Relaxed crystal structures

Pt4Au7Cd (P3m1), relaxed in r2SCAN:
{"group": "P3m1", "cell": {"a": 5.722, "c": 7.101}, "sites": [["Pt", "1a", 0, 0, 0], ["Pt", "3d", 0.5008, 0.4992, -0.0021], ["Cd", "1b", "1/3", "2/3", 0.3218], ["Au", "3d", 0.8335, 0.1665, 0.3281], ["Au", "1c", "2/3", "1/3", 0.6643], ["Au", "3d", 0.1668, 0.8332, 0.6685]]}

Pt4CuAu4Hg3 (P3m1), relaxed in r2SCAN:
{"group": "P3m1", "cell": {"a": 5.791, "c": 7.027}, "sites": [["Pt", "1a", 0, 0, 0], ["Pt", "3d", 0.4995, 0.5005, 0.0033], ["Cu", "1b", "1/3", "2/3", 0.3013], ["Au", "3d", 0.8331, 0.1669, 0.3278], ["Au", "1c", "2/3", "1/3", 0.6685], ["Hg", "3d", 0.1685, 0.8315, 0.6659]]}

Pt3CuAu5 (P31m), relaxed in r2SCAN:
{"group": "P31m", "cell": {"a": 4.892, "c": 6.985}, "sites": [["Pt", "3c", 0.3291, 0, 0], ["Cu", "1a", 0, 0, 0.3161], ["Au", "2b", "1/3", "2/3", 0.3262], ["Au", "3c", 0.6708, 0, 0.6597]]}

Pt12CuAu5 (P31m), relaxed in r2SCAN:
{"group": "P31m", "cell": {"a": 4.837, "c": 13.926}, "sites": [["Pt", "3c", 0.3297, 0, 0], ["Cu", "1a", 0, 0, 0.1598], ["Au", "2b", "1/3", "2/3", 0.1653], ["Au", "3c", 0.6701, 0, 0.3351], ["Pt", "3c", 0.3332, 0, 0.5071], ["Pt", "1a", 0, 0, 0.6718], ["Pt", "2b", "1/3", "2/3", 0.6716], ["Pt", "3c", 0.6667, 0, 0.8353]]}
